Relaxed point defects in Li3SiSe4 (P-1)

Each is one defect in a periodic cell, named by the atoms that it adds and removes. Nearby atoms may have rearranged, and its site needn't be the most stable one. Unless it was free, the lattice is the bulk crystal's, which may come from another functional.

Li in place of one Si atom (Li19Se24Si5, charge -3), relaxed in r2SCAN+rVV10:
48
Lattice="-4.9095 -5.7525 -7.4082 0.0847 -8.0709 6.8845 -8.6158 6.9722 0.1967" pbc="T T T"
Li -10.847 0.325 -6.27
Se -8.476 -3.672 -6.106
Li -3.748 -4.447 -5.583
Li -7.236 -1.975 -4.725
Se -7.395 -7.149 -4.183
Li -8.38 -4.845 -3.926
Se -8.6 -0.211 -3.651
Li -10.059 1.867 -3.741
Se -3.788 -5.843 -3.599
Li -11.189 -0.982 -3.477
Li -5.037 -3.698 -3.315
Se -6.177 -10.15 -2.503
Si -7.487 -8.307 -2.237
Se -7.418 -3.356 -2.111
Si -1.572 -1.805 -2.102
Se -8.869 3.345 -2.029
Si -8.692 -1.502 -1.82
Se -3.734 -2.305 -1.576
Li -2.977 -4.839 -1.45
Li -9.738 -4.301 -1.42
Se -10.835 -1.979 -1.19
Li -4.426 -10.949 -0.894
Se -12.571 -6.509 -0.757
Se -7.11 -7.076 -0.338
Se -1.339 -0.476 -0.281
Se -4.773 -6.56 -0.146
Se -5.99 0.33 0.025
Se -8.26 -0.401 0.148
Se -9.841 -5.239 0.861
Li -3.542 -2.451 0.996
Se -2.37 -4.825 1.128
Li -10.993 -2.995 1.171
Se -4.811 -10.312 1.477
Si -4.521 -5.293 1.743
Si -5.756 1.774 1.817
Se -7.024 3.634 1.751
Se -5.874 -3.477 1.854
Li -8.436 -3.793 2.312
Li -0.735 -3.253 2.608
Se -9.862 -1.679 3.08
Li -3.915 -8.865 3.217
Li -2.055 -6.249 3.248
Li -5.084 -1.711 3.583
Se -4.679 -6.474 3.676
Se -6.055 0.621 3.743
Li -6.244 -4.523 4.326
Li -3.561 -5.332 5.786
Se -4.72 -3.021 5.781

Li in place of one Si atom (Li19Se24Si5, charge -2, atomic moments summing to 0.6 μB), relaxed in r2SCAN+rVV10:
48
Lattice="-4.9095 -5.7525 -7.4082 0.0847 -8.0709 6.8845 -8.6158 6.9722 0.1967" pbc="T T T"
Li -10.792 0.264 -6.297
Se -8.501 -3.662 -6.114
Li -3.786 -4.446 -5.572
Li -7.237 -1.992 -4.7
Se -7.381 -7.113 -4.174
Li -8.392 -4.828 -3.936
Li -10.027 1.847 -3.745
Se -3.777 -5.832 -3.604
Se -8.599 -0.217 -3.64
Li -11.188 -0.989 -3.48
Li -5.035 -3.678 -3.275
Se -6.174 -10.13 -2.518
Si -7.484 -8.295 -2.241
Se -7.427 -3.361 -2.1
Si -1.547 -1.813 -2.1
Se -8.87 3.321 -2.016
Si -8.703 -1.513 -1.817
Li -9.76 -4.313 -1.455
Se -3.707 -2.276 -1.544
Li -2.926 -4.816 -1.439
Se -10.846 -1.985 -1.188
Li -4.469 -10.897 -0.879
Se -12.53 -6.45 -0.813
Se -7.1 -7.128 -0.29
Se -1.286 -0.415 -0.3
Se -4.783 -6.572 -0.145
Se -6.033 0.336 0.022
Se -8.285 -0.384 0.152
Se -9.86 -5.297 0.831
Li -3.549 -2.474 1.022
Se -2.376 -4.831 1.131
Li -10.994 -2.981 1.168
Se -4.804 -10.322 1.494
Se -7.04 3.656 1.742
Si -4.522 -5.305 1.752
Se -5.886 -3.495 1.848
Si -5.78 1.795 1.811
Li -8.441 -3.809 2.325
Li -0.754 -3.253 2.601
Se -9.842 -1.692 3.078
Li -3.912 -8.862 3.229
Li -2.054 -6.25 3.247
Li -5.081 -1.722 3.571
Se -4.675 -6.49 3.681
Se -6.073 0.61 3.726
Li -6.241 -4.537 4.314
Li -3.553 -5.319 5.773
Se -4.715 -3.022 5.761

Li in place of one Se atom (Li19Se23Si6, charge +1), loosely relaxed in r2SCAN+rVV10:
48
Lattice="-4.9095 -5.7525 -7.4082 0.0847 -8.0709 6.8845 -8.6158 6.9722 0.1967" pbc="T T T"
Se -8.695 -3.77 -6.114
Li -9.816 -1.386 -6.04
Li -7.26 -2.279 -4.532
Se -7.212 -7.069 -4.042
Li -8.482 -4.908 -3.884
Se -8.725 -0.316 -3.898
Li -11.319 -0.667 -3.643
Li -9.529 2.041 -3.571
Se -3.567 -5.311 -3.457
Li -12.409 -3.498 -3.084
Li -5.06 -3.344 -2.74
Se -6.239 -10.201 -2.401
Si -7.322 -8.166 -2.066
Se -7.62 -3.337 -2.066
Si -8.911 -1.479 -1.97
Si -1.364 -1.343 -1.799
Se -8.684 3.77 -1.777
Se -9.49 -8.657 -1.548
Se -11.108 -1.998 -1.451
Li -10.015 -4.413 -1.393
Li -2.41 -4.164 -1.45
Se -3.539 -1.812 -1.274
Li -4.894 -9.13 -0.47
Se -12.159 -6.491 -0.202
Se -8.65 -0.155 -0.109
Se -6.297 0.27 -0.094
Se -6.476 -7.231 0.041
Se -1.048 -0.151 0.13
Se -2.946 -5.304 0.731
Li -3.695 -2.783 1.026
Se -9.718 -4.728 1.14
Li -10.57 -2.252 1.085
Si -5.099 -5.578 1.411
Se -4.6 -10.376 1.676
Si -11.869 -5.24 1.691
Se -6.05 -3.523 1.683
Si -5.957 1.505 1.81
Se -7.24 3.38 1.952
Li -1.019 -3.34 2.558
Li -8.379 -3.231 2.72
Li -2.523 -6.038 3.111
Li -3.686 -8.739 3.392
Se -5.091 -6.646 3.426
Se -9.762 -1.193 3.387
Li -4.882 -1.9 3.538
Se -6.104 0.28 3.718
Li -6.142 -4.471 4.227
Li -3.671 -5.387 5.773

Li in place of one Se atom (Li19Se23Si6, charge -1), loosely relaxed in r2SCAN+rVV10:
48
Lattice="-4.9095 -5.7525 -7.4082 0.0847 -8.0709 6.8845 -8.6158 6.9722 0.1967" pbc="T T T"
Li -9.799 -1.302 -6.138
Se -8.578 -3.654 -5.975
Li -7.261 -2.138 -4.434
Se -8.709 -0.116 -3.909
Li -8.108 -5.16 -3.694
Li -11.296 -0.618 -3.653
Se -3.737 -5.292 -3.616
Li -9.746 2.112 -3.636
Li -12.378 -3.387 -2.941
Li -5.038 -3.312 -2.791
Si -7.609 -8.171 -2.52
Se -6.216 -10.026 -2.352
Se -7.505 -3.072 -2.026
Si -8.835 -1.256 -1.933
Si -1.332 -1.552 -1.778
Se -8.723 3.525 -1.765
Li -9.689 -4.289 -1.403
Se -11.004 -1.81 -1.405
Se -6.974 -6.439 -1.305
Li -2.418 -4.452 -1.269
Se -3.492 -2.045 -1.229
Se -12.254 -6.349 -0.343
Li -5.35 -7.972 -0.222
Se -8.508 -0.053 0.005
Se -1.066 -0.259 0.089
Se -6.129 0.192 0.147
Li -3.896 -3.174 1.043
Se -2.636 -5.358 1.066
Se -9.823 -4.704 1.095
Li -10.676 -2.212 1.121
Se -4.628 -10.197 1.613
Si -12.004 -5.144 1.577
Si -4.875 -6.073 1.677
Se -6.093 -3.978 1.8
Si -5.817 1.573 1.965
Se -7.179 3.399 2.022
Li -1.173 -3.622 2.344
Li -8.329 -3.44 2.728
Se -2.771 -1.699 2.727
Li -5.266 -2.015 3.302
Li -2.263 -6.13 3.422
Se -9.651 -1.394 3.421
Li -3.606 -8.825 3.514
Se -5.94 0.411 3.905
Se -4.666 -6.701 3.958
Li -6.094 -4.713 4.257
Se -4.775 -3.03 5.668
Li -3.573 -5.33 5.84

Si in place of one Li atom (Li17Se24Si7, charge +1), loosely relaxed in r2SCAN+rVV10:
48
Lattice="-4.9095 -5.7525 -7.4082 0.0847 -8.0709 6.8845 -8.6158 6.9722 0.1967" pbc="T T T"
Se -8.718 -3.871 -6.178
Li -9.858 -1.506 -6.098
Li -7.307 -2.217 -4.678
Se -7.294 -7.266 -4.051
Li -8.404 -5.021 -3.966
Se -8.789 -0.282 -3.936
Li -11.428 -0.647 -3.776
Li -9.662 2.096 -3.681
Se -3.639 -5.234 -3.591
Li -12.517 -3.673 -3.083
Li -5.049 -3.296 -2.719
Se -6.261 -10.349 -2.267
Se -7.578 -3.331 -2.192
Si -7.521 -8.468 -2.139
Si -8.925 -1.524 -2.05
Se -8.703 3.537 -1.817
Si -1.276 -1.519 -1.723
Li -9.895 -4.435 -1.56
Se -11.127 -2.097 -1.625
Li -2.461 -4.335 -1.331
Se -3.472 -1.913 -1.222
Se -4.919 -6.676 -0.273
Se -12.125 -6.433 -0.265
Se -7.242 -7.247 -0.215
Se -8.701 -0.354 -0.064
Se -6.324 0.064 -0.044
Se -0.92 -0.387 0.236
Si -10.935 -2.02 0.92
Se -9.873 -4.323 1.033
Se -2.456 -4.997 1.128
Li -3.539 -2.629 1.197
Se -4.624 -10.22 1.502
Si -11.99 -5.13 1.594
Si -4.628 -5.458 1.654
Se -5.893 -3.582 1.761
Si -5.97 1.407 1.802
Se -7.277 3.259 1.939
Li -1.068 -3.514 2.654
Li -8.253 -3.268 2.754
Li -3.533 -8.809 3.423
Li -2.26 -6.144 3.35
Li -4.967 -1.993 3.547
Se -9.582 -1.308 3.539
Se -4.819 -6.671 3.567
Se -6.06 0.223 3.737
Li -6.177 -4.663 4.236
Li -3.717 -5.527 5.696
Se -4.798 -3.151 5.763

Si in place of one Li atom (Li17Se24Si7, charge -1), loosely relaxed in r2SCAN+rVV10:
48
Lattice="-4.9095 -5.7525 -7.4082 0.0847 -8.0709 6.8845 -8.6158 6.9722 0.1967" pbc="T T T"
Se -8.693 -3.737 -6.127
Li -9.741 -1.32 -6.131
Se -12.034 -2.19 -5.257
Si -12.185 2.639 -5.103
Li -7.082 -2.508 -4.621
Se -8.483 -0.562 -3.959
Li -8.503 -4.986 -3.925
Se -4.243 -5.536 -3.558
Li -11.022 -0.304 -3.321
Si -8.937 1.918 -3.14
Li -12.351 -3.308 -2.923
Li -5.005 -3.308 -2.821
Se -6.262 -10.214 -2.47
Si -7.627 -8.417 -2.328
Se -7.455 -3.527 -2.098
Si -8.704 -1.655 -1.97
Li -2.348 -4.498 -1.735
Se -8.585 4.126 -1.465
Se -3.586 -1.803 -1.396
Se -10.844 -2.109 -1.301
Li -9.817 -4.612 -1.216
Se -7.351 -7.198 -0.397
Se -5.005 -6.701 -0.308
Se -12.24 -6.472 -0.258
Se -8.488 -0.269 -0.141
Se -1.19 0.306 -0.117
Se -6.221 0.484 -0.095
Se -2.518 -4.878 0.896
Li -3.688 -2.562 0.996
Li -10.774 -2.66 1.186
Se -4.582 -10.4 1.527
Si -4.659 -5.378 1.536
Se -9.772 -5.205 1.618
Se -6.001 -3.556 1.661
Si -5.964 1.636 1.874
Li -1.055 -3.382 2.477
Li -8.338 -3.448 2.857
Li -2.185 -6.075 3.112
Se -2.612 -1.482 3.144
Li -3.673 -8.8 3.243
Se -9.749 -1.357 3.169
Se -4.69 -6.583 3.459
Li -5.19 -1.958 3.462
Se -6.158 0.37 3.751
Li -6.46 -4.959 4.046
Si -1.351 -9.274 5.055
Li -3.678 -5.505 5.642
Se -4.864 -3.19 5.633

Si in place of one Se atom (Li18Se23Si7, charge +2), loosely relaxed in r2SCAN+rVV10:
48
Lattice="-4.9095 -5.7525 -7.4082 0.0847 -8.0709 6.8845 -8.6158 6.9722 0.1967" pbc="T T T"
Se -12.408 1.132 -6.531
Se -8.656 -3.816 -6.14
Li -9.804 -1.496 -6.07
Si -3.533 -4.256 -5.007
Li -7.259 -2.31 -4.59
Se -7.14 -7.209 -4.003
Li -8.305 -5.016 -3.998
Se -8.728 -0.35 -3.961
Li -11.333 -0.788 -3.62
Li -9.66 1.861 -3.508
Se -3.538 -5.386 -3.083
Li -12.424 -3.553 -3.01
Li -5.074 -3.445 -2.468
Se -6.241 -10.326 -2.185
Se -8.624 3.667 -2.164
Si -7.471 -8.422 -2.106
Se -7.521 -3.33 -2.13
Si -8.839 -1.487 -1.994
Li -9.772 -4.247 -1.911
Se -10.982 -2.108 -1.441
Se -3.415 -1.854 -1.3
Li -2.128 -4.228 -1.189
Se -4.93 -6.612 -0.19
Se -1.171 -0.338 -0.209
Se -8.551 -0.154 -0.168
Se -6.218 0.308 -0.152
Se -7.217 -7.251 -0.14
Si -10.627 -5.295 0.197
Li -3.107 -8.418 0.681
Se -2.382 -4.987 1.175
Li -3.309 -2.491 1.191
Se -4.659 -10.466 1.65
Si -4.575 -5.319 1.676
Se -5.727 -3.379 1.691
Si -5.922 1.47 1.798
Se -7.243 3.314 1.967
Li -8.17 -3.119 2.299
Li -1.012 -3.554 2.768
Se -9.879 -1.413 2.997
Li -3.812 -8.808 3.406
Li -2.23 -6.157 3.423
Se -4.86 -6.535 3.563
Li -4.825 -1.888 3.554
Se -6.083 0.233 3.697
Li -6.093 -4.437 4.14
Si -9.851 -2.598 4.9
Li -3.775 -5.463 5.736
Se -4.771 -3.034 5.787

Si in place of one Se atom (Li18Se23Si7, charge -2), loosely relaxed in r2SCAN+rVV10:
48
Lattice="-4.9095 -5.7525 -7.4082 0.0847 -8.0709 6.8845 -8.6158 6.9722 0.1967" pbc="T T T"
Se -8.639 -3.684 -6.09
Li -9.66 -1.218 -6.064
Li -7.162 -2.262 -4.585
Se -7.346 -7.192 -4.069
Li -8.403 -4.963 -3.925
Se -8.552 -0.284 -3.83
Se -3.709 -5.511 -3.667
Li -9.744 1.964 -3.573
Li -11.146 -0.741 -3.527
Li -5.014 -3.529 -2.953
Li -12.403 -3.432 -2.927
Se -6.234 -10.261 -2.298
Si -7.51 -8.357 -2.093
Se -7.43 -3.428 -2.147
Si -8.703 -1.566 -1.962
Si -1.474 -1.616 -1.977
Se -8.731 3.574 -1.926
Li -9.789 -4.421 -1.401
Se -10.84 -2.097 -1.439
Se -3.62 -2.129 -1.368
Li -3.103 -4.738 -1.189
Se -12.339 -6.575 -0.399
Se -7.052 -7.155 -0.266
Si -4.705 -6.713 -0.338
Se -1.218 -0.315 -0.088
Se -8.451 -0.366 -0.027
Se -6.183 0.384 -0.031
Li -3.101 -8.545 0.704
Se -9.78 -5.075 1.013
Se -2.32 -4.869 1.194
Li -3.508 -2.606 1.16
Se -4.644 -10.472 1.522
Si -4.57 -5.476 1.528
Si -11.962 -5.365 1.521
Se -5.859 -3.491 1.818
Si -5.896 1.608 1.876
Se -7.156 3.479 2.057
Li -8.401 -3.391 2.402
Li -1.035 -3.422 2.716
Se -9.914 -1.487 3.188
Li -2.25 -6.137 3.327
Li -3.859 -8.832 3.413
Li -4.992 -1.915 3.552
Se -4.775 -6.531 3.651
Se -6.075 0.358 3.763
Li -6.173 -4.528 4.146
Li -3.711 -5.443 5.704
Se -4.793 -3.105 5.753

Si in place of one Se atom (Li18Se23Si7, charge -1, atomic moments summing to 0.3 μB), relaxed in r2SCAN+rVV10:
48
Lattice="-4.9095 -5.7525 -7.4082 0.0847 -8.0709 6.8845 -8.6158 6.9722 0.1967" pbc="T T T"
Se -8.645 -3.703 -6.086
Li -9.733 -1.279 -6.067
Li -7.177 -2.261 -4.578
Se -7.356 -7.221 -4.076
Li -8.398 -4.973 -3.922
Se -8.577 -0.287 -3.858
Se -3.684 -5.458 -3.66
Li -9.712 1.957 -3.678
Li -11.179 -0.726 -3.556
Li -12.416 -3.453 -2.911
Li -5.01 -3.488 -2.925
Se -6.252 -10.298 -2.294
Si -7.529 -8.407 -2.126
Se -7.451 -3.404 -2.135
Si -8.727 -1.539 -1.971
Si -1.468 -1.595 -1.926
Se -8.8 3.525 -1.897
Li -9.81 -4.388 -1.431
Se -10.875 -2.055 -1.448
Li -2.599 -4.575 -1.323
Se -3.619 -2.095 -1.333
Si -4.803 -6.688 -0.373
Se -12.337 -6.538 -0.381
Se -7.085 -7.186 -0.266
Se -8.469 -0.31 -0.054
Se -1.201 -0.325 -0.027
Se -6.18 0.367 -0.028
Li -2.858 -8.625 0.776
Se -9.8 -4.99 0.995
Se -2.392 -4.904 1.182
Li -3.538 -2.605 1.175
Se -4.639 -10.41 1.543
Si -11.972 -5.31 1.525
Si -4.631 -5.445 1.577
Se -5.898 -3.507 1.803
Si -5.902 1.594 1.883
Se -7.181 3.455 2.049
Li -8.43 -3.388 2.409
Li -1.044 -3.451 2.693
Se -9.853 -1.464 3.242
Li -2.251 -6.146 3.342
Li -3.808 -8.865 3.438
Se -4.794 -6.594 3.592
Li -5.016 -1.927 3.558
Se -6.077 0.35 3.773
Li -6.218 -4.595 4.172
Li -3.728 -5.494 5.708
Se -4.807 -3.147 5.745

Se in place of one Li atom (Li17Se25Si6, charge +1), loosely relaxed in r2SCAN+rVV10:
48
Lattice="-4.9095 -5.7525 -7.4082 0.0847 -8.0709 6.8845 -8.6158 6.9722 0.1967" pbc="T T T"
Li -10.093 -1.323 -6.283
Se -8.696 -3.652 -6.058
Si -12.109 2.656 -5.069
Li -7.104 -2.196 -4.672
Se -7.407 -7.285 -4.259
Se -8.932 -0.469 -4.095
Li -8.352 -4.978 -3.883
Se -4.131 -5.507 -3.495
Li -11.462 -0.685 -3.475
Li -5.031 -3.279 -2.898
Li -12.435 -3.499 -2.82
Se -8.927 1.874 -2.84
Se -6.337 -10.319 -2.358
Si -7.605 -8.445 -2.314
Se -7.45 -3.281 -2.07
Si -8.855 -1.563 -2.095
Li -2.602 -4.501 -1.618
Se -8.405 4.056 -1.498
Se -3.475 -1.921 -1.382
Se -10.884 -2.06 -1.258
Li -9.781 -4.591 -1.217
Se -8.419 0.371 -0.682
Se -7.382 -7.152 -0.425
Se -5.033 -6.748 -0.366
Se -12.113 -6.543 -0.194
Se -6.109 0.497 -0.121
Se -1.062 0.07 -0.032
Se -2.51 -5.037 0.947
Li -3.562 -2.667 1.032
Li -10.798 -2.634 1.22
Se -4.553 -10.418 1.522
Si -4.688 -5.475 1.492
Se -9.745 -5.087 1.582
Se -5.956 -3.586 1.611
Si -5.94 1.612 1.938
Se -7.316 3.384 2.117
Li -1.151 -3.579 2.588
Li -8.26 -3.308 2.76
Li -2.309 -6.127 3.22
Se -9.723 -1.331 3.204
Li -3.668 -8.816 3.279
Se -4.859 -6.661 3.425
Li -5.064 -1.936 3.377
Se -6.07 0.32 3.781
Li -6.17 -4.664 4.009
Si -1.281 -9.348 5.025
Se -4.871 -3.156 5.567
Li -3.799 -5.558 5.692

Se in place of one Li atom (Li17Se25Si6, charge +3), loosely relaxed in r2SCAN+rVV10:
48
Lattice="-4.9095 -5.7525 -7.4082 0.0847 -8.0709 6.8845 -8.6158 6.9722 0.1967" pbc="T T T"
Se -8.788 -3.807 -6.143
Li -9.994 -1.482 -6.087
Li -7.301 -2.33 -4.562
Se -7.133 -7.077 -3.962
Li -8.523 -4.962 -3.934
Se -8.96 -0.342 -3.929
Li -9.155 2.14 -3.808
Li -11.52 -0.898 -3.657
Se -3.231 -5.265 -3.481
Li -12.533 -3.615 -2.992
Se -6.315 -10.296 -2.174
Se -4.777 -3.995 -2.201
Si -7.475 -8.37 -2.136
Se -7.698 -3.342 -2.141
Si -9.053 -1.542 -2.001
Si -1.413 -1.535 -1.988
Se -8.605 3.727 -1.928
Li -10.064 -4.442 -1.529
Se -11.2 -2.037 -1.43
Se -3.707 -1.968 -1.369
Li -9.737 1.808 -0.741
Se -4.928 -6.338 -0.444
Se -7.111 -7.004 -0.233
Se -12.355 -6.786 -0.168
Se -6.326 0.304 -0.167
Se -8.61 -0.377 -0.058
Se -1.286 -0.283 -0.032
Se -9.841 -4.869 0.945
Li -11.013 -2.507 1.038
Se -2.423 -4.772 1.184
Li -3.27 -2.319 1.204
Se -4.741 -10.459 1.438
Si -12.003 -5.244 1.507
Si -4.603 -5.118 1.62
Se -5.786 -3.22 1.677
Si -6.037 1.452 1.815
Se -7.388 3.268 1.929
Li -8.309 -3.111 2.316
Li -1.061 -3.454 2.83
Li -3.968 -8.803 3.231
Se -9.971 -1.4 3.221
Se -5.023 -6.468 3.371
Li -2.334 -6.089 3.353
Li -4.826 -1.817 3.57
Se -6.203 0.207 3.701
Li -6.119 -4.296 4.125
Li -3.837 -5.418 5.731
Se -4.745 -2.949 5.81

Se in place of one Li atom (Li17Se25Si6, charge -1), loosely relaxed in r2SCAN+rVV10:
48
Lattice="-4.9095 -5.7525 -7.4082 0.0847 -8.0709 6.8845 -8.6158 6.9722 0.1967" pbc="T T T"
Li -9.576 -1.36 -6.078
Se -8.535 -3.759 -6.033
Li -6.814 -2.184 -4.701
Se -7.369 -7.323 -4.212
Se -8.499 -0.303 -3.825
Se -3.634 -5.459 -3.728
Li -8.132 -4.928 -3.725
Li -11.115 -0.682 -3.693
Li -9.726 2.005 -3.407
Li -12.36 -3.328 -3.024
Se -6.156 -3.714 -2.83
Si -7.508 -8.56 -2.325
Si -1.308 -1.459 -1.86
Si -8.922 -1.264 -1.828
Se -8.68 3.644 -1.771
Li -4.034 -4.274 -1.496
Se -11.08 -1.777 -1.384
Li -10.241 -4.38 -1.308
Se -7.887 -3.236 -1.339
Se -3.477 -1.731 -1.299
Se -7.298 -7.281 -0.421
Se -11.987 -6.596 -0.346
Se -4.997 -6.634 -0.311
Se -8.589 0.177 -0.06
Se -0.896 -0.164 -0.024
Se -6.2 0.335 -0.036
Se -2.578 -4.922 0.881
Se -4.406 -10.335 1.127
Li -3.602 -2.544 1.071
Li -10.66 -2.424 1.063
Se -9.647 -4.858 1.16
Si -11.848 -5.274 1.533
Si -4.676 -5.418 1.609
Se -5.922 -3.542 1.81
Si -5.801 1.581 1.862
Se -7.088 3.453 1.971
Li -1.023 -3.52 2.412
Li -8.331 -3.424 2.741
Li -2.265 -6.202 3.088
Li -3.775 -9.075 3.246
Se -9.673 -1.396 3.258
Se -4.793 -6.7 3.464
Li -5.032 -1.91 3.586
Se -6.041 0.396 3.777
Li -6.214 -4.731 4.221
Se -1.311 -4.654 4.893
Li -3.631 -5.742 5.715
Se -4.737 -3.309 5.689

Se in place of one Si atom (Li18Se25Si5, charge +2), loosely relaxed in r2SCAN+rVV10:
48
Lattice="-4.9095 -5.7525 -7.4082 0.0847 -8.0709 6.8845 -8.6158 6.9722 0.1967" pbc="T T T"
Se -8.767 -3.816 -6.139
Li -10.025 -1.486 -6.113
Li -7.343 -2.27 -4.631
Se -7.355 -7.248 -4.133
Se -8.984 -0.35 -4.023
Li -8.464 -5 -3.945
Li -9.009 2.049 -3.739
Li -11.567 -0.68 -3.512
Li -12.515 -3.596 -2.988
Li -5.134 -3.268 -2.483
Se -4.161 -5.636 -2.439
Se -6.388 -10.343 -2.226
Si -7.621 -8.457 -2.238
Se -7.628 -3.314 -2.194
Si -9.001 -1.525 -2.072
Se -8.586 3.679 -1.89
Li -9.934 -4.421 -1.526
Se -11.105 -2.128 -1.439
Li -2.237 -4.294 -1.304
Se -3.377 -1.8 -1.306
Se -7.223 -7.005 -0.455
Se -4.871 -6.815 -0.473
Se -8.679 -0.171 -0.241
Se -11.973 -6.719 -0.072
Se -6.322 0.239 -0.099
Se -0.846 -0.371 0.152
Se -9.62 -4.73 1.043
Li -10.457 -2.101 0.975
Se -2.422 -4.961 1.102
Li -3.443 -2.535 1.095
Se -4.553 -10.235 1.489
Si -4.596 -5.337 1.484
Se -5.891 -3.506 1.493
Se -11.844 -5.186 1.813
Si -6.024 1.459 1.839
Se -7.365 3.284 2.008
Li -8.233 -3.179 2.623
Li -1.105 -3.521 2.724
Se -4.985 -6.695 3.245
Li -3.54 -8.79 3.339
Li -2.353 -6.1 3.328
Se -9.624 -1.224 3.336
Li -5.012 -1.934 3.414
Se -6.126 0.233 3.749
Li -6.124 -4.577 4.02
Si -9.75 -2.504 5.191
Li -3.913 -5.604 5.729
Se -4.891 -3.118 5.68

Se in place of one Si atom (Li18Se25Si5, charge +1, atomic moments summing to 0.6 μB), relaxed in r2SCAN+rVV10:
48
Lattice="-4.9095 -5.7525 -7.4082 0.0847 -8.0709 6.8845 -8.6158 6.9722 0.1967" pbc="T T T"
Se -8.611 -3.842 -6.076
Li -9.781 -1.449 -6.08
Li -7.267 -2.23 -4.584
Se -7.357 -7.278 -4.118
Se -8.738 -0.269 -3.95
Li -8.369 -4.997 -3.841
Li -11.34 -0.652 -3.676
Li -9.771 1.98 -3.686
Se -3.827 -5.266 -3.451
Li -12.397 -3.424 -2.994
Li -5.098 -3.135 -2.71
Se -6.229 -10.35 -2.314
Si -7.524 -8.495 -2.21
Se -7.563 -3.283 -2.105
Si -8.865 -1.428 -1.996
Si -1.343 -1.559 -1.882
Se -8.786 3.495 -1.938
Li -9.912 -4.239 -1.506
Se -11.038 -1.882 -1.457
Li -2.506 -4.291 -1.369
Se -3.513 -1.858 -1.246
Se -11.944 -7.283 -0.543
Se -7.292 -7.155 -0.358
Se -4.98 -6.606 -0.371
Se -8.556 -0.173 -0.092
Se -6.196 0.196 -0.008
Se -0.757 -0.59 0.128
Se -9.906 -4.746 1.023
Se -2.492 -4.962 1.051
Li -10.793 -2.158 1.074
Li -3.575 -2.572 1.168
Se -3.593 -12.097 1.354
Si -4.674 -5.384 1.564
Se -4.603 -9.968 1.742
Se -5.959 -3.522 1.698
Si -5.885 1.469 1.881
Se -7.196 3.323 1.97
Li -1.044 -3.497 2.583
Li -8.388 -3.362 2.597
Li -2.26 -6.095 3.265
Se -9.63 -1.315 3.394
Li -3.534 -8.665 3.527
Se -4.877 -6.613 3.462
Li -5.061 -1.952 3.562
Se -6.055 0.319 3.839
Li -6.249 -4.655 4.145
Li -3.739 -5.665 5.74
Se -4.764 -3.299 5.705

One interstitial Li atom (Li43Se56Si14, charge +1), relaxed in r2SCAN+rVV10:
113
Lattice="9.7947 -5.8331 -7.3214 13.4405 6.8513 0.327 4.9942 -2.3183 14.2928" pbc="T T T"
Se 13.459 -3.799 -5.925
Si 11.265 -4.286 -5.418
Se 17.283 -2.523 -5.197
Li 14.809 -2.375 -4.28
Se 13.443 -0.372 -3.7
Se 20.774 -0.441 -3.712
Se 11.065 -5.499 -3.513
Li 10.858 -0.809 -3.484
Li 19.719 1.813 -3.486
Li 18.188 -0.86 -3.42
Se 17.135 1.382 -3.196
Li 9.671 -3.507 -2.842
Li 16.961 -3.675 -2.619
Li 15.741 3.362 -2.52
Se 7.208 -3.451 -2.038
Se 14.501 -3.474 -1.916
Si 5.917 -1.603 -1.902
Si 13.233 -1.588 -1.791
Si 20.608 -1.646 -1.79
Se 13.295 3.482 -1.701
Li 12.136 -4.452 -1.293
Se 18.436 -2.109 -1.259
Se 3.757 -2.019 -1.319
Se 11.06 -2.045 -1.286
Li 10.941 2.526 -1.074
Li 18.281 2.412 -1.011
Se 1.22 0.292 0.001
Se 6.256 -0.5 0.113
Se 13.527 -0.351 0.108
Se 20.881 -0.402 0.114
Se 15.854 0.18 0.099
Se 23.204 0.159 0.144
Se 8.533 0.29 0.066
Li 6.416 2.108 0.126
Se 12.213 -5.002 1.182
Li 11.138 -2.616 1.196
Li 18.459 -2.644 1.225
Se 10.971 1.96 1.427
Li 9.884 4.363 1.426
Se 18.315 1.87 1.469
Li 17.209 4.239 1.498
Si 10.04 -5.447 1.721
Se 8.763 -3.573 1.854
Se 16.101 -3.609 1.865
Si 16.141 1.421 2.001
Si 8.842 1.463 2.026
Se 14.856 3.291 2.122
Li 13.642 -3.529 2.69
Li 19.743 3.341 2.996
Li 12.419 3.431 2.958
Se 4.895 -1.513 3.326
Li 12.453 -6.211 3.381
Se 19.617 -1.611 3.433
Se 12.273 -1.547 3.382
Li 9.705 -2.006 3.639
Li 3.848 0.744 3.599
Li 11.25 0.706 3.632
Li 17.011 -2.026 3.664
Li 24.41 -2.025 3.708
Li 18.549 0.656 3.672
Se 15.959 0.22 3.921
Se 8.636 0.251 3.909
Li 15.747 4.908 3.912
Se 23.3 0.2 3.967
Li 15.787 -4.698 4.278
Li 14.568 2.209 4.586
Li 21.909 2.193 4.654
Se 13.368 -4.615 5.168
Si 19.399 -2.804 5.346
Si 12.092 -2.744 5.308
Se 12.113 2.331 5.405
Se 19.442 2.269 5.457
Si 18.148 4.13 5.572
Li 18.085 -5.716 5.849
Li 10.998 -5.58 5.81
Se 9.916 -3.188 5.843
Se 17.235 -3.277 5.861
Li 17.074 1.292 6.106
Li 9.782 1.35 6.059
Se 15.978 3.68 6.105
Se 4.972 -1.446 7.126
Se 7.29 -0.885 7.134
Se 12.375 -1.506 7.217
Se 14.702 -0.955 7.238
Se 19.72 -1.64 7.286
Se 27.113 -1.525 7.277
Se 22.034 -1.024 7.292
Li 9.956 -3.741 8.314
Li 17.367 -3.714 8.372
Se 9.753 0.781 8.512
Se 24.478 0.709 8.614
Se 17.16 0.753 8.595
Li 16.09 3.163 8.589
Se 14.988 -4.733 8.996
Si 7.574 0.349 9.036
Si 14.986 0.312 9.124
Si 22.31 0.26 9.173
Se 13.722 2.197 9.239
Se 21.038 2.133 9.304
Li 12.503 -4.655 9.778
Li 11.248 2.306 9.901
Li 18.581 2.235 10.114
Se 11.1 -2.66 10.523
Li 9.929 -0.447 10.68
Li 8.492 -3.122 10.765
Li 17.381 -0.438 10.803
Se 17.188 4.23 10.778
Se 7.369 -0.888 10.936
Se 14.792 -0.869 11.06
Li 13.432 1.169 11.65
Se 10.901 1.149 12.397
Si 17.021 3.042 12.706
Se 14.845 2.595 13.246
